Relaxed structures: amorphous As44S56

A learned potential made each cell by melting and quenching, and set its density. DFT then relaxed only the atoms.

A cell of the glass (As36S46), relaxed in r2SCAN-D3:
82
Lattice="13.1313 0 0 0 13.1313 0 0 0 13.1313" pbc="T T T"
S 3.846 5.696 0.732
S 11.562 0.269 0.78
S 10.931 3.545 1.019
As 10.487 11.465 0.981
S 8.32 1.43 1.079
As 1.649 11.914 1.062
As 8.972 6.767 1.232
As 4.156 3.515 1.323
S 7.115 5.467 1.335
S 0.58 9.878 1.271
S 12.618 6.793 1.478
S 8.037 8.862 1.475
S 3.789 11.29 1.529
As 8.091 12.375 1.461
As 13.06 3.238 1.918
As 10.328 1.681 2.118
S 2.686 3.736 3.039
As 1.191 6.919 2.959
S 4.848 1.013 3.216
As 12.504 5.301 3.159
As 12.533 10.007 3.194
S 9.255 6.61 3.481
S 9.083 12.247 3.534
As 3.941 12.063 3.642
As 8.089 8.546 3.748
S 5.923 11.05 4.03
S 0.591 11.704 4.136
S 6.084 7.601 4.201
As 3.361 2.125 4.51
S 0.075 8.2 4.469
S 3.143 9.034 4.623
S 8.483 2.649 4.72
As 7.74 0.451 4.824
As 11.861 12.4 5.295
As 5.216 9.342 5.411
As 4.98 3.755 5.623
S 3.639 5.572 5.716
S 10.115 2.802 5.935
S 0.954 3.563 6.409
As 1.891 9.787 6.399
S 11.456 10.51 6.571
S 8.881 12.887 6.658
S 3.312 11.495 6.847
S 12.951 0.216 7.02
As 2.479 4.891 7.519
As 9.476 1.614 7.772
As 4.212 3.103 7.916
S 2.409 8.253 8.015
S 7.292 2.225 8.071
As 12.628 3.21 8.09
S 12.239 5.44 8.285
As 11.74 11.884 8.344
S 5.818 12.253 8.375
As 7.458 4.379 8.778
As 4.469 8.686 8.821
As 3.915 11.194 8.999
S 5.253 4.747 9.085
S 9.969 9.255 9.385
S 0.344 10.893 9.421
As 7.743 9.649 9.515
S 1.98 0.795 9.594
As 10.617 5.711 9.813
As 1.285 2.927 9.881
As 6.103 0.313 10.301
S 10.024 3.6 10.461
S 7.314 7.69 10.637
S 8.328 13.032 10.611
S 3.782 8.078 10.909
As 0.568 12.638 10.88
S 8.065 4.029 10.95
S 12.525 8.02 11.187
S 12.959 2.727 11.577
As 10.493 8.961 11.586
As 7.77 11.085 11.61
S 11.866 6.137 11.678
S 5.585 11.692 11.688
S 10.849 11.171 11.872
S 2.164 11.508 12.017
As 5.694 8.189 12.145
As 5.761 5.694 12.645
S 2.798 2.412 13.033
As 1.135 3.967 12.956

A cell of the glass (As36S46), relaxed in r2SCAN-D3:
82
Lattice="13.1313 0 0 0 13.1313 0 0 0 13.1313" pbc="T T T"
As 12.566 12.093 0.049
S 0.651 0.877 0.05
S 5.494 2.231 0.406
S 1.084 10.518 0.389
As 5.366 4.468 0.575
As 0.789 5.289 0.633
As 11.394 7.269 0.615
S 6.549 9.103 0.815
As 5.966 11.297 1.003
S 9.538 6.2 1.346
As 8.543 9.571 1.791
S 7.937 11.75 2.069
As 9.982 1.819 2.194
S 11.72 3.31 2.212
S 3.889 4.471 2.244
S 12.99 6.747 2.166
As 3.218 12.867 2.212
As 1.027 10.161 2.609
S 11.846 10.135 2.745
As 4.541 6.582 2.833
S 4.54 11.07 2.776
S 8.629 3.413 3.101
As 10.354 4.925 3.087
S 1.375 12.282 3.397
As 5.593 2.236 3.728
S 3.492 1.33 3.824
S 10.47 0.462 3.929
S 6.51 6.2 3.882
S 2.963 7.007 4.423
S 6.885 0.622 4.731
S 1.266 4.037 4.859
As 11.137 10.054 4.907
S 10.499 7.862 5.171
S 4.851 3.456 5.531
As 10.359 1.961 5.63
S 0.054 10.077 5.837
As 2.679 5.42 5.937
As 6.051 5.374 5.939
As 12.409 6.998 6.064
S 8.145 4.628 6.208
As 4.329 12.236 6.173
S 4.236 9.948 6.35
S 12.444 1.59 6.434
S 11.448 4.948 6.416
As 7.136 1.467 6.815
As 0.175 3.67 6.81
S 9.255 0.661 7.155
S 2.553 13.059 7.274
As 7.155 8.606 7.434
As 6.163 12.508 7.841
As 9.056 5.944 7.898
As 2.034 8.031 7.86
As 12.619 10.179 8.075
As 11.9 7.727 8.394
As 5.017 9.533 8.423
S 8.642 9.906 8.531
S 3.229 2.903 8.585
S 7.166 6.805 8.832
S 3.978 7.538 8.886
S 1.536 10.031 8.871
S 0.638 6.862 9.223
As 2.974 0.743 9.318
S 9.601 4.475 9.537
S 5.078 0.007 9.688
S 12.784 1.764 9.838
As 1.866 3.995 9.963
As 11.347 13.08 10.024
S 6.331 3.492 10.352
As 7.767 9.469 10.591
S 12.673 11.52 10.991
As 7.974 4.953 11.052
S 9.461 8.273 11.561
As 3.613 5.112 11.727
S 8.453 11.341 11.665
S 10.504 0.858 11.919
As 7.082 2.001 11.904
As 12.346 2.238 12.032
S 2.482 3.199 12.006
S 12.221 5.75 12.291
S 8.585 3.52 12.687
S 2.396 6.652 12.881
As 9.943 10.076 12.85

A cell of the glass (As36S45), relaxed in r2SCAN-D3:
81
Lattice="13.076 0 0 0 13.076 0 0 0 13.076" pbc="T T T"
As 12.912 8.332 0.189
As 9.931 1.028 0.391
S 12.504 6.074 0.421
S 2.868 11.25 0.369
S 10.287 3.303 0.599
As 9.007 10.212 0.598
S 1.935 7.965 1.132
S 2.53 2.62 1.433
S 6.199 7.735 1.414
S 9.341 6.594 1.539
As 1.346 5.828 1.631
S 13.02 0.143 1.743
As 0.276 2.394 1.741
S 6.958 3.486 1.942
S 11.686 9.186 1.914
As 8.171 8.355 2.281
S 7.658 0.114 2.834
As 11.164 7.094 2.795
As 4.768 8.897 2.777
As 8.384 2.247 3.182
S 6.373 10.35 3.616
S 0.489 2.673 3.995
S 10.48 4.578 4.282
S 3.524 11.708 4.273
S 1.307 9.473 4.41
S 4.431 7.548 4.513
As 4.311 0.718 4.639
S 10.213 7.844 4.77
As 6.75 0.145 4.905
As 11.451 2.61 4.894
As 1.363 11.711 4.955
S 7.308 2.341 5.174
S 0.222 6.424 5.289
As 6.526 7.191 5.307
As 7.103 9.632 5.598
As 11.127 6.074 5.902
S 11.585 12.338 6.113
As 0.382 8.518 6.225
S 4.075 4.183 6.333
S 5.27 10.211 6.797
S 4.538 0.773 6.895
As 2.882 2.318 6.878
S 12.345 3.301 6.861
S 1.724 11.611 7.199
S 2.235 7.976 7.449
S 6.041 6.877 7.485
As 10.525 10.821 7.456
S 8.861 12.325 7.834
As 12.959 12.74 7.922
As 8.939 4.47 7.968
As 10.775 2.767 8.464
As 3.869 4.809 8.479
As 5.532 8.898 8.541
As 1.311 6.263 8.567
S 7.328 3.062 8.816
S 12.271 7.284 8.923
As 7.952 9.348 9.042
S 2.854 2.857 9.081
S 11.997 11.099 9.171
S 7.964 11.547 9.527
As 6.073 4.635 9.812
S 9.177 5.831 9.768
S 11.911 3.759 10.111
S 3.989 11.714 10.437
As 11.293 5.918 10.459
S 1.973 9.174 10.562
As 1.885 6.95 10.952
S 4.142 6.614 11.226
S 5.232 3.301 11.444
As 7.685 8.582 11.394
S 1.246 0.666 11.489
S 11.137 0.395 11.688
As 3.738 9.903 11.782
S 9.857 8.96 11.984
As 3.357 13.061 12.169
S 8.064 1.442 12.255
S 7.084 10.499 12.448
As 12.925 12.421 12.658
As 4.531 5.018 12.808
As 2.177 4.229 12.923
As 8.105 3.593 13.035

A cell of the glass (As36S46), relaxed in r2SCAN-D3:
82
Lattice="13.1313 0 0 0 13.1313 0 0 0 13.1313" pbc="T T T"
S 11.918 11.052 0.457
As 2.679 0.984 0.681
As 9.745 11.641 0.828
As 11.502 3.415 0.863
S 9.694 4.821 0.943
S 13 5.094 0.922
S 6.741 12.449 1.084
S 2.106 11.964 1.25
As 7.891 1.234 1.447
As 4.329 4.016 1.815
S 10.015 0.396 1.976
As 1.114 2.199 2.245
S 4.354 6.18 2.537
As 6.587 6.48 2.587
As 13.084 7.92 2.557
S 6.446 8.772 2.553
As 10.061 5.537 3.037
As 12.635 5.481 3.128
S 2.571 3.615 3.224
As 1.924 11.867 3.438
As 5.025 1.093 3.675
S 0.934 0.664 3.907
S 11.636 9.043 3.869
S 4.266 12.005 4.045
S 1.621 8.277 4.088
As 7.554 3.416 4.22
S 9.844 3.571 4.156
As 7.431 0.909 4.332
As 7.821 8.758 4.334
S 7.14 6.585 4.818
S 3.992 1.666 5.638
As 0.004 8.789 5.607
S 6.645 10.163 5.648
As 4.268 7.242 5.907
S 3.181 5.254 6.055
S 12.853 6.58 6.126
S 7.052 3.618 6.442
S 9.994 11.146 6.393
As 4.209 12.668 6.35
As 6.997 1.444 6.927
As 10.758 6.688 6.915
S 2.065 12.225 6.862
S 12.542 3.664 7.06
S 2.835 8.639 7.067
As 8.289 9.945 7.27
S 9.243 1.434 7.443
S 10.794 4.5 7.692
S 5.562 7.08 7.795
As 3.816 4.594 8.127
As 9.741 12.56 8.236
S 2.465 2.754 8.361
S 7.641 11.685 8.573
S 11.039 8.106 8.702
As 3.805 7.921 9.001
As 0.444 3.453 9.086
As 2.254 12.088 9.136
S 4.318 11.168 9.344
S 12.732 1.317 9.356
S 2.618 6.005 9.457
As 1.036 9.916 9.678
S 8.22 5.355 9.878
S 12.36 11.183 10.152
S 6.788 2.289 10.256
S 8.052 8.757 10.377
As 11.27 6.728 10.457
As 4.536 3.885 11.417
As 8.915 6.928 11.37
As 12.499 1.031 11.581
S 5.341 1.738 11.591
As 8.01 3.811 11.564
As 4.021 11.002 11.618
S 2.071 9.795 11.68
As 11.192 9.974 11.712
S 1.687 1.168 11.825
S 11.635 3.146 11.763
S 12.414 8.081 11.874
S 9.274 12.54 11.856
As 7.093 12.04 11.956
S 5.099 9.087 12.161
As 7.305 9.536 12.384
S 6.261 4.805 12.598
S 3.036 4.191 13.078

A cell of the glass (As36S46), relaxed in r2SCAN-D3:
82
Lattice="13.1313 0 0 0 13.1313 0 0 0 13.1313" pbc="T T T"
As 7.257 0.084 0.343
S 10.512 5.403 0.272
As 0.306 6.477 0.355
As 6.657 6.833 0.49
As 10.639 12.871 1.419
As 0.09 12.699 1.616
As 12.049 2.715 1.654
S 12.762 9.661 1.719
S 4.677 9.429 1.851
As 10.507 9.433 2.054
As 6.71 10.477 2.168
S 6.218 12.679 2.3
S 0.598 1.524 2.602
S 10.285 1.592 2.633
As 1.011 5.438 2.571
S 7.263 6.909 2.65
S 12.161 4.45 3.14
As 9.464 6.38 3.109
S 10.01 11.413 3.066
As 0.067 11.106 3.49
As 6.169 3.427 3.628
As 2.626 11.394 3.585
S 4.054 4.181 3.719
S 0.603 7.311 3.773
S 10.164 8.364 4.035
As 4.809 8.669 3.991
S 6.502 10.142 4.388
S 5.954 1.637 4.939
S 3.003 9.671 4.972
S 9.11 5.24 5.06
S 2.637 13.117 5.068
As 6.844 5.244 5.259
S 12.442 0.105 5.695
S 1.592 3.151 5.728
S 1.19 6.809 5.674
As 3.545 4.318 5.928
As 12.494 5.653 6.399
S 9.178 12.667 6.395
As 1.198 12.406 6.653
As 5.116 2.54 6.802
S 6.792 4.001 7.157
S 11.518 10.26 7.244
S 0.531 3.904 7.298
S 5.972 11.605 7.301
As 11.17 12.51 7.43
As 7.134 9.624 7.511
S 5.278 8.347 7.624
As 8.284 0.942 7.974
S 9.96 2.477 8.102
S 1.378 0.834 8.311
As 3.459 9.537 8.38
S 12.386 6.43 8.526
As 10.368 7.504 8.685
S 4.553 11.515 8.732
As 12.732 9.789 9.152
As 7.061 6.312 9.537
S 8.016 9.634 9.599
S 9.275 5.832 9.811
S 3.087 5.956 9.903
As 1.601 12.411 9.937
S 9.022 13.07 9.909
As 10.674 1.488 10.021
S 11.188 8.709 10.435
S 12.623 11.67 10.409
S 3.418 9.347 10.638
As 1.863 7.701 10.819
As 6.698 8.356 10.927
As 6.307 4.394 10.962
S 2.847 2.398 11.075
As 10.87 4.575 11.524
As 4.731 0.044 11.597
S 9.638 2.694 11.662
As 4.293 5.621 11.738
As 1.519 0.754 11.97
S 6.29 11.617 12.168
S 0.819 4.575 12.333
S 8.277 8.012 12.537
S 5.778 1.66 12.793
As 2.897 3.784 12.859
S 2.278 7.606 13.037
S 3.047 12.628 13.045
S 7.139 4.669 13.077

A cell of the glass (As36S46), relaxed in r2SCAN-D3:
82
Lattice="13.1313 0 0 0 13.1313 0 0 0 13.1313" pbc="T T T"
S 2.414 10.987 0.084
As 0.03 10.023 0.261
S 2.436 3.303 0.615
S 10.715 9.636 0.611
As 0.243 3.38 1.171
S 13.022 1.157 1.35
As 8.428 2.686 1.436
S 0.197 6.874 1.601
S 6.983 11.746 1.59
As 2.262 7.775 1.795
As 6.036 3.447 1.967
S 3.816 6.091 2.049
As 9.491 7.105 1.96
As 7.23 9.579 2.132
As 9.141 12.281 2.056
S 7.344 6.229 2.203
S 5.019 9.461 2.309
S 4.89 1.554 2.417
S 10.619 5.181 2.526
S 8.799 1.111 3.062
S 2.169 12.22 3.292
S 0.43 3.884 3.369
As 0.477 0.68 3.478
As 12.545 5.887 3.505
As 4.698 7.556 3.559
S 12.072 12.164 3.593
S 2.544 8.246 4.009
S 6.475 3.805 4.167
S 7.846 9.637 4.406
As 0.688 10.911 4.38
As 5.228 1.965 4.628
S 10.991 8.636 4.849
S 3.168 2.854 5.088
As 5.806 12.114 5.059
S 6.187 9.902 5.547
As 12.831 8.495 6.221
S 7.491 13.128 6.241
As 4.096 6.121 6.524
As 10.419 11.313 6.532
S 0.98 11.791 6.454
As 9.751 7.837 6.589
S 10.42 1.753 6.834
S 4.355 12.43 6.804
As 3.307 2.659 7.33
S 6.155 6.274 7.419
As 3.067 8.377 7.439
S 5.598 2.589 7.489
S 11.686 7.17 7.625
As 12.55 10.604 7.572
S 9.311 9.766 7.751
As 6.012 0.362 7.939
S 2.95 4.82 7.957
As 9.896 13.119 8.191
As 11.758 2.403 8.563
S 4.827 9.097 8.599
S 1.834 7.492 9.16
S 11.887 0.265 9.308
As 5.377 7.026 9.414
S 3.314 12.917 9.694
S 10.593 5.308 9.894
As 9.864 3.173 10.072
As 1.245 9.43 10.153
S 7.343 7.657 10.316
S 0.678 3.94 10.615
S 3.882 3.021 10.839
As 5.043 11.933 10.801
As 3.342 10.088 11.507
S 8.939 11.712 11.506
As 2.884 1.092 11.578
As 10.615 10.183 11.584
As 12.002 4.973 11.658
As 2.513 4.547 11.793
S 0.406 8.271 11.878
S 12.487 11.528 11.859
S 10.934 3.024 12.073
S 4.267 8.086 12.113
As 6.472 8.487 12.31
S 4.752 0.174 12.527
S 7.857 1.382 12.832
S 9.256 6.807 12.84
As 9.746 0.149 12.916
As 7.087 6.169 13.054
